Relaxed structures: Fm-3m K2SiF6(111) on Fm-3m RbF(100)

3 cells of K2SiF6(111) on 5 of RbF(100), with [10-1] along [001]; the film is strained by +0.0% and −3.8% in the plane and +1.6% along its normal. The learned potential PET-MAD placed the film on the substrate, for up to three pairs of terminations. DFT then relaxed up to 6 Å on each side of the interface, with the rest of the substrate held and the rest of the film rigid, and the same atoms of each slab alone.

The interface (107 F, 24 K, 35 Rb and 12 Si atoms), relaxed in r2SCAN+rVV10:
178
Lattice="3.9514 3.9514 0 -11.8542 7.9028 0 0 0 50.4" pbc="T T F"
Rb 0 0.001 7.353
F -1.976 1.975 7.406
F 1.975 1.975 7.406
Rb -3.951 3.952 7.353
Rb 0 3.952 7.353
F -5.927 5.926 7.406
F -1.976 5.926 7.406
Rb -7.903 7.904 7.353
Rb -3.951 7.904 7.353
F -5.927 9.878 7.406
F 0.001 0.005 10.127
F -3.951 3.956 10.127
F 0.001 3.956 10.127
F -7.902 7.907 10.127
F -3.951 7.907 10.127
Rb -1.966 1.984 10.158
Rb 1.985 1.984 10.158
Rb -5.917 5.936 10.158
Rb -1.966 5.936 10.158
Rb -5.917 9.887 10.158
Rb 0 0 12.953
F -1.976 1.976 12.953
F 1.976 1.976 12.953
Rb -3.951 3.951 12.953
Rb 0 3.951 12.953
F -5.927 5.927 12.953
F -1.976 5.927 12.953
Rb -7.903 7.903 12.953
Rb -3.951 7.903 12.953
F -5.927 9.879 12.953
F 0 0 15.747
Rb -1.976 1.976 15.747
Rb 1.976 1.976 15.747
F -3.951 3.951 15.747
F 0 3.951 15.747
Rb -5.927 5.927 15.747
Rb -1.976 5.927 15.747
F -7.903 7.903 15.747
F -3.951 7.903 15.747
Rb -5.927 9.879 15.747
Rb 0 0 18.541
F -1.976 1.976 18.541
F 1.976 1.976 18.541
Rb -3.951 3.951 18.541
Rb 0 3.951 18.541
F -5.927 5.927 18.541
F -1.976 5.927 18.541
Rb -7.903 7.903 18.541
Rb -3.951 7.903 18.541
F -5.927 9.879 18.541
Rb -2.033 1.859 21.339
Rb 2.058 2.101 21.341
F -0.114 3.885 21.329
Rb -2.099 5.831 21.345
Rb -5.91 5.929 21.309
F -3.94 7.912 21.322
F -7.784 8.062 21.347
Rb -5.773 10 21.334
F -4.033 3.808 21.377
F -11.715 7.98 21.363
F -5.912 5.948 23.967
F -2.13 1.629 24.093
F 2.154 2.327 24.096
Rb -0.298 3.752 24.076
Rb -3.939 7.921 24.094
Rb -11.518 8.122 24.147
Rb -7.604 8.291 24.09
Rb -4.19 3.599 24.157
F -2.311 5.66 24.206
F -5.532 10.201 24.188
K 1.988 3.987 26.478
F -0.106 2.142 26.736
K -3.159 5.438 26.727
K -8.612 6.529 26.711
F -7.351 10.96 26.847
F -2.409 2.835 26.861
F -5.258 3.536 26.894
F -0.648 4.48 26.871
F -3.641 8.06 26.931
F -6.7 8.642 26.877
F -9.025 9.216 26.901
F -5.908 5.844 26.999
Si -1.028 3.098 27.79
Si -7.687 9.623 27.842
Si -6.239 4.474 27.903
F -1.387 1.73 28.726
F 0.343 3.386 28.745
F -2.632 7.046 28.84
F -6.331 10.017 28.8
F -8.644 10.606 28.825
F -1.938 4.059 28.853
F -4.911 4.798 28.903
F -7.241 5.383 28.923
F -7.999 8.304 28.862
K -0.082 6.131 29.069
K -5.377 7.488 29.104
K -10.708 8.738 29.062
K -1.025 3.096 31.328
K -6.294 4.413 31.328
K -7.611 9.681 31.328
F -0.154 0.519 31.536
F 1.556 2.21 31.534
F -3.713 3.527 31.534
F 0.839 5.188 31.529
F -1.471 5.788 31.536
F -4.429 6.506 31.529
F -6.74 7.105 31.536
F -9.698 7.823 31.529
F -5.03 8.795 31.534
Si -0.131 6.15 32.519
Si -5.399 7.467 32.519
Si -10.668 8.785 32.519
F 0.216 1.844 33.508
F -2.742 2.562 33.502
F -0.499 4.822 33.504
F -5.767 6.139 33.504
F -1.101 7.112 33.508
F -11.036 7.456 33.504
F -4.059 7.831 33.502
F -6.37 8.429 33.508
F -9.328 9.148 33.502
K 2.08 3.937 33.71
K -3.188 5.254 33.71
K -8.457 6.571 33.71
K -0.147 6.169 35.965
K -5.416 7.486 35.965
K -10.684 8.803 35.965
F -1.518 1.331 36.171
F 0.724 3.592 36.173
F -2.234 4.31 36.166
F -4.545 4.91 36.173
F -7.503 5.627 36.166
F -2.835 6.6 36.171
F -8.103 7.917 36.171
F -5.862 10.178 36.173
F -8.82 10.896 36.166
Si 2.064 3.955 37.156
Si -3.204 5.272 37.156
Si -8.473 6.589 37.156
F -0.547 0.367 38.139
F 1.696 2.627 38.141
F -3.572 3.944 38.141
F 1.094 4.917 38.145
F -1.864 5.636 38.139
F -4.175 6.234 38.145
F -7.133 6.953 38.139
F -9.443 7.551 38.145
F -4.889 9.213 38.141
K -0.993 3.059 38.347
K -6.261 4.376 38.347
K -7.579 9.644 38.347
K 2.054 3.959 40.606
K -3.215 5.276 40.606
K -8.483 6.593 40.606
F -0.03 2.087 40.867
F -2.334 2.702 40.876
F -0.64 4.392 40.875
F -5.908 5.71 40.875
F -1.347 7.355 40.867
F -3.652 7.971 40.876
F -6.616 8.672 40.867
F -8.92 9.288 40.876
F -7.225 10.978 40.875
Si -0.997 3.057 41.866
Si -6.266 4.375 41.866
Si -7.583 9.643 41.866
F -1.357 1.711 42.824
F 0.35 3.414 42.822
F -1.972 4.034 42.831
F -4.918 4.732 42.822
F -7.241 5.351 42.831
F -2.674 6.98 42.824
F -7.943 8.297 42.824
F -6.236 10 42.822
F -8.558 10.62 42.831
K -0.095 6.106 42.994
K -5.364 7.423 42.994
K -10.632 8.74 42.994

The strained slab of Fm-3m K2SiF6(111) alone (72 F, 24 K and 12 Si atoms), relaxed in r2SCAN+rVV10:
108
Lattice="3.9514 3.9514 0 -11.8542 7.9028 0 0 0 30.24" pbc="T T F"
K 2.046 3.991 6.991
K -3.223 5.308 6.991
K -8.491 6.625 6.991
F -0.025 2.11 7.146
F -1.342 7.379 7.146
F -6.611 8.696 7.146
F -2.351 2.729 7.153
F -0.644 4.436 7.151
F -5.912 5.753 7.151
F -3.668 7.998 7.153
F -8.936 9.315 7.153
F -7.229 11.022 7.151
Si -1.003 3.089 8.107
Si -6.271 4.406 8.107
Si -7.588 9.674 8.107
F -1.359 1.753 9.101
F 0.334 3.446 9.1
F -1.973 4.06 9.106
F -4.934 4.763 9.1
F -7.242 5.377 9.106
F -2.677 7.021 9.101
F -7.945 8.339 9.101
F -6.252 10.032 9.1
F -8.559 10.646 9.106
K -0.1 6.137 9.355
K -5.369 7.454 9.355
K -10.637 8.771 9.355
K -1.003 3.091 11.612
K -6.271 4.408 11.612
K -7.588 9.677 11.612
F -0.132 0.514 11.82
F 1.578 2.205 11.818
F -3.69 3.522 11.818
F 0.862 5.184 11.813
F -1.449 5.783 11.82
F -4.407 6.501 11.813
F -6.717 7.1 11.82
F -9.675 7.818 11.813
F -5.008 8.79 11.818
Si -0.108 6.146 12.802
Si -5.377 7.463 12.802
Si -10.645 8.78 12.802
F 0.238 1.839 13.791
F -2.719 2.557 13.785
F -0.476 4.817 13.787
F -5.745 6.134 13.787
F -1.079 7.108 13.791
F -11.013 7.452 13.787
F -4.037 7.826 13.785
F -6.347 8.425 13.791
F -9.305 9.143 13.785
K 2.103 3.932 13.994
K -3.166 5.249 13.994
K -8.434 6.566 13.994
K -0.125 6.164 16.249
K -5.393 7.481 16.249
K -10.662 8.799 16.249
F -2.212 4.306 16.45
F -7.48 5.623 16.45
F -8.797 10.891 16.45
F -1.495 1.327 16.455
F 0.746 3.588 16.457
F -4.522 4.905 16.457
F -2.812 6.595 16.455
F -8.081 7.912 16.455
F -5.839 10.173 16.457
Si 2.087 3.95 17.44
Si -3.182 5.267 17.44
Si -8.45 6.585 17.44
F -0.524 0.362 18.423
F 1.719 2.622 18.425
F -3.55 3.939 18.425
F 1.116 4.912 18.429
F -1.841 5.631 18.423
F -4.152 6.229 18.429
F -7.11 6.948 18.423
F -9.421 7.547 18.429
F -4.867 9.208 18.425
K -0.97 3.054 18.631
K -6.239 4.371 18.631
K -7.556 9.64 18.631
K 2.076 3.954 20.89
K -3.192 5.271 20.89
K -8.461 6.588 20.89
F -0.008 2.082 21.15
F -2.312 2.697 21.159
F -0.617 4.388 21.159
F -5.886 5.705 21.159
F -1.325 7.35 21.15
F -3.629 7.966 21.159
F -6.593 8.667 21.15
F -8.898 9.283 21.159
F -7.203 10.973 21.159
Si -0.974 3.053 22.149
Si -6.243 4.37 22.149
Si -7.56 9.638 22.149
F -1.335 1.707 23.108
F 0.373 3.41 23.106
F -1.949 4.029 23.114
F -4.896 4.727 23.106
F -7.218 5.346 23.114
F -2.652 6.975 23.108
F -7.92 8.292 23.108
F -6.213 9.995 23.106
F -8.535 10.615 23.114
K -0.073 6.101 23.278
K -5.341 7.418 23.278
K -10.61 8.735 23.278
